Relaxed structures from a DFT study of P substituting for Si at the coincidence interface of Si-terminated CoSi2(111) with β-Si3N4(0001)

They can include metastable forms and reference structures, such as a clean host or a free molecule. Learned potentials proposed many of the starting structures, and made any amorphous part.

A periodic cell (Co20N32PSi63), relaxed in r2SCAN with the first 26 atoms held:
116
Lattice="7.5171 0 0 -3.7586 6.51 0 3.7586 -2.17 27.2728" pbc="T T T"
Si 3.755 2.171 0.519
Si 0.167 2.176 0.615
Si -1.964 5.275 0.615
Si 1.785 5.571 0.615
Si 9.728 -1.459 23.218
Si 5.142 -1.187 23.218
Si 7.67 2.648 23.218
N -0.004 4.341 23.22
N 2.367 0.247 23.263
N 6.115 1.931 23.263
N 2.783 4.335 23.263
N 8.937 -1.884 24.659
N 5.17 -0.29 24.659
N 8.434 2.176 24.659
Si 2.268 1.125 24.775
Si 5.404 1.406 24.775
N 3.755 2.171 24.774
Si 3.593 3.982 24.775
Si 9.295 -1.256 26.278
Si 5.535 -0.913 26.278
Si 7.711 2.172 26.278
Si 3.755 2.171 26.638
Co 7.246 -2.151 27.038
Co 9.51 0.845 27.038
Co 5.784 1.308 27.038
Co -0.004 4.341 27.212
Si 3.701 0.016 2.109
Si 5.641 3.205 2.109
Si 1.914 3.291 2.11
Si 7.509 -0.001 2.203
Co 0.042 2.182 2.872
Co 3.755 2.172 2.873
Co -1.903 5.38 2.875
Co 1.842 5.463 2.881
Si 1.892 1.064 3.659
Si 5.648 1.115 3.667
Si -0.006 4.343 3.66
Si 3.727 4.34 3.67
Si -0.004 2.172 5.183
Si 3.752 2.171 5.18
Si -1.89 5.418 5.184
Si 1.868 5.43 5.194
Co 1.872 1.084 5.947
Co 5.63 1.093 5.963
Co -0.014 4.337 5.964
Co 3.754 4.337 5.971
Si 3.748 0 6.716
Si 7.508 0.003 6.725
Si 1.87 3.257 6.719
Si 5.634 3.251 6.755
Si 1.851 1.103 8.233
Si 5.616 1.061 8.254
Si -0.012 4.335 8.26
Si 3.782 4.339 8.262
Co 3.704 -0.01 9.023
Co 7.502 0.006 9.034
Co 1.881 3.298 9.025
Co 5.669 3.217 9.108
Si 3.723 2.159 9.676
Si 0.069 2.139 9.794
Si -1.928 5.425 9.774
Si 1.862 5.47 9.8
Si 3.603 -0.009 11.281
P 5.768 3.079 11.317
Si 1.972 3.363 11.295
Si 7.529 -0.01 11.388
Co 3.837 2.178 11.934
Co 5.529 -0.848 12.145
Co 0.24 2.154 12.136
Co 5.495 5.145 12.11
Si 0.022 4.341 12.544
Si 2.004 0.947 12.866
Si 5.741 1.24 12.917
Si 3.539 4.323 12.913
Si 5.239 -1.124 14.412
Si 0.148 2.531 14.404
N -0.01 4.343 14.402
Si 5.852 5.104 14.392
N 2.322 0.292 14.496
N 6.083 1.887 14.528
N 2.822 4.328 14.531
N 5.139 -0.246 15.922
Si 2.359 1.181 15.948
N 0.961 2.173 15.912
N 5.148 4.58 15.912
Si 5.291 1.459 15.968
N 3.746 2.165 15.958
Si 3.594 3.858 15.967
Si 5.131 -1.159 17.388
N 2.346 0.226 17.396
N 6.133 1.926 17.407
Si 0.18 2.636 17.383
N -0.007 4.338 17.37
N 2.771 4.354 17.409
Si 5.942 5.027 17.38
N 5.149 -0.221 18.849
N 0.984 2.153 18.845
N 5.125 4.574 18.846
Si 2.378 1.144 18.864
Si 5.326 1.491 18.872
N 3.752 2.168 18.874
Si 3.553 3.871 18.872
Si 9.697 -1.492 20.308
Si 5.128 -1.146 20.311
N 2.356 0.22 20.328
N 6.141 1.935 20.332
Si 7.713 2.636 20.309
N -0.005 4.339 20.303
N 2.764 4.355 20.333
N 5.157 -0.228 21.775
Si 2.374 1.156 21.794
Si 5.322 1.482 21.796
N 0.975 2.153 21.774
N 3.754 2.17 21.806
Si 3.567 3.872 21.796
N 5.13 4.585 21.774

A periodic cell (Co20N32PSi63), relaxed in r2SCAN with the first 26 atoms held:
116
Lattice="7.5171 0 0 -3.7586 6.51 0 3.7586 -2.17 27.2728" pbc="T T T"
Si 3.755 2.171 0.519
Si 0.167 2.176 0.615
Si -1.964 5.275 0.615
Si 1.785 5.571 0.615
Si 9.728 -1.459 23.218
Si 5.142 -1.187 23.218
Si 7.67 2.648 23.218
N -0.004 4.341 23.22
N 2.367 0.247 23.263
N 6.115 1.931 23.263
N 2.783 4.335 23.263
N 8.937 -1.884 24.659
N 5.17 -0.29 24.659
N 8.434 2.176 24.659
Si 2.268 1.125 24.775
Si 5.404 1.406 24.775
N 3.755 2.171 24.774
Si 3.593 3.982 24.775
Si 9.295 -1.256 26.278
Si 5.535 -0.913 26.278
Si 7.711 2.172 26.278
Si 3.755 2.171 26.638
Co 7.246 -2.151 27.038
Co 9.51 0.845 27.038
Co 5.784 1.308 27.038
Co -0.004 4.341 27.212
Si 3.701 0.016 2.106
Si 5.64 3.201 2.107
Si 1.917 3.287 2.107
Si 7.511 -0.002 2.2
Co 0.045 2.177 2.869
Co 3.755 2.168 2.877
Co -1.903 5.379 2.871
Co 1.845 5.463 2.87
Si -0.003 4.342 3.637
Si 1.893 1.061 3.664
Si 5.65 1.111 3.663
Si 3.727 4.339 3.663
Si 0.001 2.162 5.178
Si 3.752 2.166 5.186
Si -1.891 5.417 5.178
Si 1.873 5.429 5.178
Co -0.006 4.336 5.924
Co 1.867 1.075 5.96
Co 5.639 1.08 5.958
Co 3.749 4.344 5.958
Si 3.751 -0.006 6.702
Si 1.87 3.254 6.703
Si 5.634 3.251 6.701
Si 7.509 -0.004 6.76
Si -0.011 4.331 8.216
Si 1.849 1.094 8.252
Si 5.62 1.053 8.25
Si 3.77 4.341 8.251
Co 3.712 -0.027 8.999
Co 5.662 3.225 8.998
Co 1.873 3.289 9
Co 7.506 -0.006 9.112
Si 3.75 2.164 9.687
Si 0.029 2.18 9.773
Si -1.895 5.379 9.772
Si 1.84 5.443 9.772
Si 3.599 0.002 11.263
Si 5.698 3.115 11.264
Si 1.952 3.376 11.265
P 7.509 -0.004 11.408
Co 3.749 2.163 11.942
Co 5.554 -0.847 12.12
Co 0.239 2.11 12.121
Co 5.457 5.234 12.12
Si -0.009 4.336 12.517
Si 2.058 0.982 12.936
Si 5.617 1.293 12.938
Si 3.573 4.218 12.936
Si 5.245 -1.118 14.4
Si 0.16 2.518 14.4
N -0.006 4.338 14.372
Si 5.851 5.104 14.4
N 2.343 0.281 14.536
N 6.089 1.892 14.536
N 2.823 4.331 14.536
N 5.141 -0.246 15.919
N 0.967 2.173 15.919
N 5.149 4.578 15.919
Si 2.366 1.184 15.973
Si 5.298 1.46 15.974
N 3.752 2.169 15.97
Si 3.593 3.861 15.974
Si 5.132 -1.157 17.387
N 2.348 0.225 17.414
N 6.138 1.925 17.414
Si 0.183 2.638 17.386
N -0.006 4.339 17.37
N 2.772 4.357 17.414
Si 5.944 5.026 17.386
N 5.148 -0.22 18.851
Si 2.379 1.145 18.875
Si 5.328 1.491 18.876
N 0.986 2.156 18.85
N 3.753 2.169 18.881
Si 3.554 3.872 18.876
N 5.125 4.572 18.851
Si 9.697 -1.492 20.312
Si 5.128 -1.146 20.312
N 2.356 0.219 20.335
N 6.142 1.935 20.335
Si 7.713 2.638 20.312
N -0.005 4.34 20.305
N 2.764 4.356 20.336
N 5.157 -0.227 21.776
Si 2.375 1.158 21.797
Si 5.321 1.482 21.797
N 0.976 2.155 21.776
N 3.754 2.17 21.808
Si 3.567 3.872 21.797
N 5.13 4.584 21.776

A periodic cell (Co20N32PSi63), relaxed in r2SCAN with the first 26 atoms held:
116
Lattice="7.5171 0 0 -3.7586 6.51 0 3.7586 -2.17 27.2728" pbc="T T T"
Si 3.755 2.171 0.519
Si 0.167 2.176 0.615
Si -1.964 5.275 0.615
Si 1.785 5.571 0.615
Si 9.728 -1.459 23.218
Si 5.142 -1.187 23.218
Si 7.67 2.648 23.218
N -0.004 4.341 23.22
N 2.367 0.247 23.263
N 6.115 1.931 23.263
N 2.783 4.335 23.263
N 8.937 -1.884 24.659
N 5.17 -0.29 24.659
N 8.434 2.176 24.659
Si 2.268 1.125 24.775
Si 5.404 1.406 24.775
N 3.755 2.171 24.774
Si 3.593 3.982 24.775
Si 9.295 -1.256 26.278
Si 5.535 -0.913 26.278
Si 7.711 2.172 26.278
Si 3.755 2.171 26.638
Co 7.246 -2.151 27.038
Co 9.51 0.845 27.038
Co 5.784 1.308 27.038
Co -0.004 4.341 27.212
Si 3.703 0.016 2.106
Si 5.644 3.203 2.107
Si 1.917 3.288 2.108
Si 7.513 0 2.201
Co 0.045 2.18 2.873
Co 3.758 2.169 2.872
Co -1.9 5.38 2.873
Co 1.845 5.464 2.873
Si -0.002 4.343 3.65
Si 1.896 1.063 3.661
Si 5.65 1.112 3.663
Si 3.729 4.339 3.659
Si 0.001 2.168 5.184
Si 3.754 2.168 5.179
Si -1.885 5.42 5.182
Si 1.873 5.43 5.183
Co -0.003 4.34 5.947
Co 3.754 4.339 5.949
Co 1.877 1.083 5.954
Co 5.633 1.084 5.958
Si 3.749 -0.001 6.731
Si 7.515 -0.003 6.727
Si 1.877 3.259 6.714
Si 5.636 3.253 6.716
Si 1.858 1.105 8.248
Si -0.012 4.342 8.246
Si 3.784 4.34 8.246
Si 5.608 1.056 8.252
Co 3.699 -0.017 9.046
Co 7.51 -0.002 9.031
Co 5.665 3.22 9.021
Co 1.885 3.305 9.014
Si 3.752 2.173 9.729
Si 0.044 2.151 9.785
Si -1.928 5.39 9.825
Si 1.865 5.477 9.803
Si 3.634 0.042 11.311
Si 5.723 3.087 11.267
Si 1.914 3.393 11.263
Si 7.502 0.013 11.361
Co 3.717 2.235 12
Co 0.252 2.142 12.14
Co 5.538 -0.904 12.159
Co 5.401 5.161 12.195
Si -0.039 4.336 12.544
Si 1.983 0.92 12.913
Si 5.668 1.248 12.899
P 3.491 4.282 12.913
Si 5.222 -1.119 14.414
Si 0.152 2.513 14.403
N -0.003 4.329 14.414
Si 5.872 5.094 14.422
N 2.341 0.278 14.531
N 6.086 1.871 14.519
N 2.832 4.353 14.528
N 5.135 -0.249 15.926
N 0.965 2.169 15.919
N 5.151 4.572 15.925
Si 2.364 1.181 15.967
Si 5.298 1.456 15.963
N 3.751 2.165 15.957
Si 3.601 3.854 15.968
Si 5.13 -1.16 17.391
N 2.349 0.223 17.41
N 6.135 1.923 17.406
Si 0.181 2.634 17.386
N -0.006 4.335 17.377
N 2.771 4.353 17.404
Si 5.944 5.024 17.391
N 0.984 2.152 18.849
N 5.151 -0.222 18.851
Si 2.378 1.143 18.873
Si 5.327 1.49 18.872
N 3.752 2.167 18.875
Si 3.552 3.869 18.872
N 5.122 4.572 18.852
Si 9.696 -1.493 20.313
Si 5.128 -1.147 20.313
N 2.356 0.218 20.334
N 6.141 1.934 20.332
Si 7.712 2.636 20.311
N -0.006 4.339 20.305
N 2.762 4.353 20.333
N 5.158 -0.228 21.775
Si 2.374 1.157 21.797
Si 5.322 1.482 21.797
N 0.975 2.154 21.775
N 3.754 2.17 21.806
Si 3.566 3.871 21.797
N 5.129 4.584 21.776

A periodic cell (Co20N32PSi63), relaxed in r2SCAN with the first 26 atoms held:
116
Lattice="7.5171 0 0 -3.7586 6.51 0 3.7586 -2.17 27.2728" pbc="T T T"
Si 3.755 2.171 0.519
Si 0.167 2.176 0.615
Si -1.964 5.275 0.615
Si 1.785 5.571 0.615
Si 9.728 -1.459 23.218
Si 5.142 -1.187 23.218
Si 7.67 2.648 23.218
N -0.004 4.341 23.22
N 2.367 0.247 23.263
N 6.115 1.931 23.263
N 2.783 4.335 23.263
N 8.937 -1.884 24.659
N 5.17 -0.29 24.659
N 8.434 2.176 24.659
Si 2.268 1.125 24.775
Si 5.404 1.406 24.775
N 3.755 2.171 24.774
Si 3.593 3.982 24.775
Si 9.295 -1.256 26.278
Si 5.535 -0.913 26.278
Si 7.711 2.172 26.278
Si 3.755 2.171 26.638
Co 7.246 -2.151 27.038
Co 9.51 0.845 27.038
Co 5.784 1.308 27.038
Co -0.004 4.341 27.212
Si 3.702 0.016 2.106
Si 5.641 3.202 2.106
Si 1.916 3.288 2.106
Si 7.512 -0.001 2.2
Co 0.045 2.178 2.869
Co 3.756 2.169 2.873
Co -1.902 5.38 2.87
Co 1.845 5.463 2.87
Si -0.003 4.342 3.64
Si 1.893 1.062 3.66
Si 5.65 1.112 3.66
Si 3.728 4.339 3.659
Si 0 2.164 5.177
Si 3.752 2.166 5.181
Si -1.89 5.418 5.177
Si 1.872 5.429 5.178
Co -0.006 4.337 5.929
Co 1.87 1.078 5.953
Co 5.636 1.082 5.952
Co 3.75 4.341 5.952
Si 3.749 -0.006 6.704
Si 7.51 -0.003 6.744
Si 1.871 3.256 6.705
Si 5.635 3.251 6.703
Si 5.618 1.05 8.244
Si 1.847 1.098 8.246
Si -0.01 4.332 8.226
Si 3.775 4.34 8.245
Co 3.705 -0.027 9.002
Co 5.666 3.22 9.001
Co 1.876 3.296 9.003
Co 7.506 -0.005 9.072
Si 3.75 2.164 9.687
Si 0.038 2.156 9.798
Si -1.92 5.384 9.798
Si 1.856 5.464 9.798
Si 3.591 0.031 11.247
Si 5.678 3.096 11.248
Si 1.98 3.37 11.249
Si 7.509 -0.005 11.433
Co 3.749 2.165 11.948
Co 5.471 -0.892 12.153
Co 0.241 2.204 12.154
Co 5.538 5.185 12.153
P -0.008 4.336 12.544
Si 2.012 0.969 12.91
Si 5.653 1.26 12.911
Si 3.583 4.266 12.91
Si 5.256 -1.115 14.414
Si 0.156 2.506 14.414
N -0.007 4.338 14.376
Si 5.843 5.112 14.414
N 2.316 0.29 14.53
N 6.095 1.863 14.53
N 2.844 4.351 14.531
N 5.132 -0.249 15.928
N 0.969 2.182 15.928
N 5.156 4.572 15.928
Si 2.364 1.187 15.97
Si 5.296 1.457 15.971
N 3.752 2.169 15.965
Si 3.597 3.861 15.971
Si 5.133 -1.159 17.393
N 2.347 0.227 17.412
N 6.137 1.922 17.412
Si 0.181 2.638 17.393
N -0.006 4.339 17.372
N 2.774 4.357 17.412
Si 5.945 5.028 17.393
N 5.149 -0.221 18.854
Si 2.378 1.146 18.875
Si 5.327 1.491 18.876
N 0.985 2.156 18.853
N 3.753 2.17 18.879
Si 3.554 3.872 18.876
N 5.126 4.573 18.854
Si 9.697 -1.492 20.314
Si 5.128 -1.146 20.315
N 2.356 0.22 20.335
N 6.141 1.935 20.335
Si 7.712 2.638 20.314
N -0.005 4.34 20.306
N 2.764 4.355 20.335
N 5.157 -0.227 21.776
Si 2.375 1.158 21.798
Si 5.321 1.482 21.798
N 0.976 2.154 21.776
N 3.754 2.17 21.808
Si 3.567 3.872 21.798
N 5.13 4.584 21.776

A slab (Co20N32PSi63), relaxed in r2SCAN with the first 26 atoms held:
116
Lattice="7.5171 0 0 -3.7586 6.51 0 0 0 38.84" pbc="T T F"
Si 0.153 2.648 15.513
N -0.004 4.341 15.516
Si -1.548 5.051 15.513
Si 1.383 5.323 15.513
N 2.367 0.247 15.559
N 6.115 1.93 15.559
N 2.783 4.335 15.559
N 0.917 2.176 16.954
N -2.339 4.626 16.954
N 1.41 6.22 16.954
Si 2.268 1.125 17.071
Si 5.404 1.406 17.071
N 3.755 2.171 17.07
Si 3.593 3.981 17.071
Si 0.194 2.171 18.574
Si -1.982 5.254 18.574
Si 1.775 5.597 18.574
Si 3.755 2.171 18.934
Co 1.993 0.845 19.334
Co 5.784 1.308 19.334
Co 3.487 4.359 19.334
Co -0.004 4.341 19.508
Si 7.513 0.001 20.088
Si 3.926 0.006 20.184
Si 1.795 3.105 20.184
Si 5.544 3.401 20.184
N -0.004 4.341 6.493
N 2.315 0.265 6.721
N 6.125 1.877 6.721
N 2.823 4.37 6.721
Si -0.03 2.67 6.974
Si -1.438 5.198 6.974
Si 1.455 5.154 6.975
Si 2.368 1.163 8.141
Si 5.32 1.474 8.141
Si 3.575 3.875 8.141
N 3.755 2.171 8.182
N 1.012 2.252 8.241
N -2.321 4.505 8.241
N 1.296 6.265 8.241
N 2.314 0.241 9.67
N 6.145 1.888 9.67
Si 0.178 2.627 9.721
N -0.004 4.341 9.675
N 2.804 4.383 9.67
Si -1.579 5.04 9.721
Si 1.389 5.355 9.721
Si 2.382 1.146 11.141
Si 5.329 1.494 11.141
N 3.755 2.171 11.145
Si 3.554 3.872 11.141
N 0.991 2.162 11.162
N -2.388 4.569 11.162
N 1.386 6.292 11.162
N 2.36 0.224 12.617
N 6.138 1.936 12.617
Si 0.191 2.637 12.616
N -0.004 4.341 12.606
N 2.766 4.352 12.617
Si -1.577 5.023 12.616
Si 1.374 5.362 12.616
Si 2.376 1.156 14.086
Si 5.323 1.484 14.086
N 0.975 2.151 14.073
N 3.755 2.171 14.098
Si 3.565 3.872 14.086
N -2.389 4.588 14.073
N 1.403 6.283 14.073
Si 1.885 1.033 21.674
Si 5.675 1.133 21.672
Si 3.698 4.364 21.672
Si -0.006 4.347 21.768
Co 3.807 0.014 22.447
Co 7.51 0.004 22.445
Co 1.855 3.209 22.443
Co 5.598 3.305 22.446
Si -0.038 2.171 23.223
Si 3.754 2.174 23.222
Si 1.891 5.4 23.227
Si -1.871 5.458 23.229
Si 3.761 0.009 24.76
Si 7.51 0.009 24.758
Si 1.868 3.254 24.757
Si 5.625 3.272 24.759
Co -0.015 2.179 25.509
Co 3.751 2.18 25.519
Co -1.883 5.443 25.519
Co 1.878 5.427 25.517
Si 1.867 1.101 26.291
Si 5.633 1.092 26.291
Si -0.007 4.349 26.294
Si 3.756 4.354 26.297
Si -0.011 2.192 27.811
Si 3.75 2.196 27.825
Si -1.888 5.449 27.822
Si 1.875 5.446 27.82
Co 1.87 1.108 28.592
Co 5.628 1.104 28.592
Co -0.008 4.36 28.593
Co 3.753 4.359 28.6
Si -0.008 0.013 29.382
Si 3.749 0.017 29.379
Si -1.89 3.273 29.382
Si 1.875 3.276 29.382
Si 1.882 1.104 30.874
Si 5.618 1.104 30.874
Si -0.008 4.378 30.875
Si 3.75 4.366 30.912
Co 3.749 0.026 31.683
Co -0.009 0.068 31.678
Co -1.85 3.259 31.677
Co 1.834 3.259 31.676
P -0.008 2.195 32.323
Si 3.751 2.209 32.309
Si -1.9 5.442 32.312
Si 1.882 5.443 32.312

A slab (Co20N32PSi63), relaxed in r2SCAN with the first 26 atoms held:
116
Lattice="7.5171 0 0 -3.7586 6.51 0 0 0 38.84" pbc="T T F"
Si 0.153 2.648 15.513
N -0.004 4.341 15.516
Si -1.548 5.051 15.513
Si 1.383 5.323 15.513
N 2.367 0.247 15.559
N 6.115 1.93 15.559
N 2.783 4.335 15.559
N 0.917 2.176 16.954
N -2.339 4.626 16.954
N 1.41 6.22 16.954
Si 2.268 1.125 17.071
Si 5.404 1.406 17.071
N 3.755 2.171 17.07
Si 3.593 3.981 17.071
Si 0.194 2.171 18.574
Si -1.982 5.254 18.574
Si 1.775 5.597 18.574
Si 3.755 2.171 18.934
Co 1.993 0.845 19.334
Co 5.784 1.308 19.334
Co 3.487 4.359 19.334
Co -0.004 4.341 19.508
Si 7.513 0.001 20.088
Si 3.926 0.006 20.184
Si 1.795 3.105 20.184
Si 5.544 3.401 20.184
N -0.004 4.341 6.494
N 2.316 0.265 6.722
N 6.125 1.878 6.723
N 2.824 4.37 6.722
Si -0.029 2.671 6.976
Si -1.437 5.199 6.976
Si 1.456 5.154 6.976
Si 2.369 1.164 8.142
Si 5.32 1.475 8.142
Si 3.575 3.875 8.142
N 3.755 2.171 8.184
N 1.012 2.253 8.242
N -2.32 4.506 8.242
N 1.297 6.265 8.242
N 2.315 0.242 9.671
N 6.146 1.888 9.671
Si 0.178 2.627 9.722
N -0.004 4.341 9.677
N 2.804 4.383 9.671
Si -1.579 5.041 9.722
Si 1.39 5.355 9.722
Si 2.382 1.146 11.142
Si 5.329 1.494 11.142
N 3.755 2.171 11.146
Si 3.554 3.872 11.142
N 0.991 2.162 11.163
N -2.388 4.569 11.163
N 1.386 6.292 11.163
N 2.36 0.224 12.618
N 6.138 1.936 12.618
Si 0.192 2.638 12.617
N -0.004 4.341 12.607
N 2.766 4.353 12.618
Si -1.577 5.024 12.617
Si 1.374 5.362 12.617
Si 2.376 1.156 14.086
Si 5.323 1.484 14.086
N 0.975 2.151 14.074
N 3.755 2.171 14.098
Si 3.565 3.872 14.086
N -2.389 4.588 14.074
N 1.403 6.284 14.074
Si 1.884 1.034 21.674
Si 5.676 1.133 21.671
Si 3.699 4.366 21.672
Si -0.006 4.349 21.767
Co 3.807 0.014 22.445
Co 7.51 0.007 22.449
Co 1.853 3.21 22.442
Co 5.6 3.306 22.445
Si -0.038 2.173 23.229
Si 3.754 2.176 23.214
Si 1.891 5.402 23.228
Si -1.871 5.459 23.229
Si -0.007 0.012 24.762
Si 3.761 0.009 24.756
Si -1.89 3.276 24.756
Si 1.865 3.258 24.755
Co -0.015 2.187 25.523
Co 3.751 2.182 25.505
Co -1.88 5.444 25.522
Co 1.873 5.428 25.52
Si 1.871 1.104 26.28
Si 5.628 1.094 26.28
Si -0.007 4.356 26.321
Si 3.756 4.354 26.28
Si -0.01 2.201 27.823
Si 3.75 2.196 27.808
Si 1.87 5.448 27.82
Si -1.882 5.451 27.822
Co 1.872 1.111 28.576
Co 5.627 1.107 28.576
Co -0.007 4.365 28.649
Co 3.754 4.362 28.577
Si -0.007 0.022 29.366
Si 3.749 0.046 29.355
Si 1.894 3.265 29.355
Si 5.61 3.261 29.356
Si 1.87 1.117 30.881
Si 5.632 1.116 30.881
P -0.007 4.374 30.881
Si 3.752 4.374 30.881
Co -1.851 3.307 31.638
Co 1.838 3.308 31.637
Co -0.008 6.504 31.638
Co -0.007 0.032 31.657
Si 3.752 2.202 32.274
Si -0.007 2.174 32.35
Si -1.91 5.468 32.351
Si 1.895 5.469 32.352

A slab (Co20N32PSi63), relaxed in r2SCAN with the first 26 atoms held:
116
Lattice="7.5171 0 0 -3.7586 6.51 0 0 0 38.84" pbc="T T F"
Si 0.153 2.648 15.513
N -0.004 4.341 15.516
Si -1.548 5.051 15.513
Si 1.383 5.323 15.513
N 2.367 0.247 15.559
N 6.115 1.93 15.559
N 2.783 4.335 15.559
N 0.917 2.176 16.954
N -2.339 4.626 16.954
N 1.41 6.22 16.954
Si 2.268 1.125 17.071
Si 5.404 1.406 17.071
N 3.755 2.171 17.07
Si 3.593 3.981 17.071
Si 0.194 2.171 18.574
Si -1.982 5.254 18.574
Si 1.775 5.597 18.574
Si 3.755 2.171 18.934
Co 1.993 0.845 19.334
Co 5.784 1.308 19.334
Co 3.487 4.359 19.334
Co -0.004 4.341 19.508
Si 7.513 0.001 20.088
Si 3.926 0.006 20.184
Si 1.795 3.105 20.184
Si 5.544 3.401 20.184
N -0.004 4.341 6.499
N 2.317 0.265 6.727
N 6.125 1.879 6.727
N 2.823 4.37 6.727
Si -0.029 2.671 6.98
Si -1.438 5.198 6.98
Si 1.455 5.154 6.98
Si 2.369 1.163 8.147
Si 5.32 1.475 8.147
Si 3.575 3.875 8.147
N 3.755 2.171 8.19
N 1.012 2.252 8.246
N -2.321 4.506 8.246
N 1.297 6.265 8.246
N 2.315 0.241 9.675
N 6.145 1.889 9.675
Si 0.178 2.627 9.726
N -0.004 4.341 9.681
N 2.804 4.382 9.675
Si -1.579 5.04 9.726
Si 1.389 5.355 9.726
Si 2.382 1.146 11.145
Si 5.329 1.494 11.145
Si 3.554 3.872 11.145
N 0.991 2.161 11.166
N 3.755 2.171 11.15
N -2.389 4.569 11.166
N 1.387 6.292 11.166
N 2.361 0.224 12.62
N 6.138 1.937 12.62
Si 0.191 2.638 12.619
N -0.004 4.341 12.61
N 2.766 4.351 12.62
Si -1.576 5.023 12.619
Si 1.374 5.361 12.619
Si 2.377 1.156 14.088
Si 5.322 1.484 14.087
N 0.976 2.151 14.075
N 3.755 2.171 14.1
Si 3.566 3.872 14.088
N -2.39 4.587 14.075
N 1.403 6.284 14.075
Si 1.885 1.032 21.674
Si 5.676 1.132 21.67
Si 3.698 4.364 21.671
Si -0.003 4.347 21.767
Co 3.81 0.012 22.448
Co 7.509 0.003 22.448
Co 1.856 3.209 22.446
Co 5.601 3.304 22.442
Si -0.038 2.17 23.222
Si 3.757 2.174 23.215
Si 1.893 5.399 23.238
Si -1.87 5.456 23.224
Si 3.766 0.006 24.76
Si 7.507 0.005 24.759
Si 1.869 3.257 24.759
Si 5.626 3.271 24.753
Co -0.016 2.179 25.51
Co 3.754 2.18 25.511
Co -1.882 5.441 25.512
Co 1.877 5.425 25.538
Si 1.871 1.1 26.28
Si 5.631 1.092 26.293
Si -0.009 4.349 26.298
Si 3.759 4.351 26.295
Si 0.013 2.176 27.799
Si 3.73 2.177 27.801
Si 1.875 5.441 27.846
Si -1.884 5.471 27.801
Co 1.873 1.105 28.586
Co 5.63 1.139 28.602
Co -0.041 4.336 28.606
Co 3.791 4.335 28.605
P -1.884 3.265 29.338
Si -0.004 0.015 29.388
Si 3.749 0.014 29.387
Si 1.874 3.269 29.388
Si 1.873 1.109 30.892
Si 5.632 1.077 30.911
Si 0.023 4.381 30.913
Si 3.725 4.382 30.912
Co -1.884 3.278 31.544
Co -0.006 0.025 31.682
Co 3.752 0.025 31.679
Co 1.874 3.28 31.681
Si -0.018 2.2 32.309
Si 3.767 2.2 32.306
Si -1.885 5.432 32.306
Si 1.873 5.449 32.363
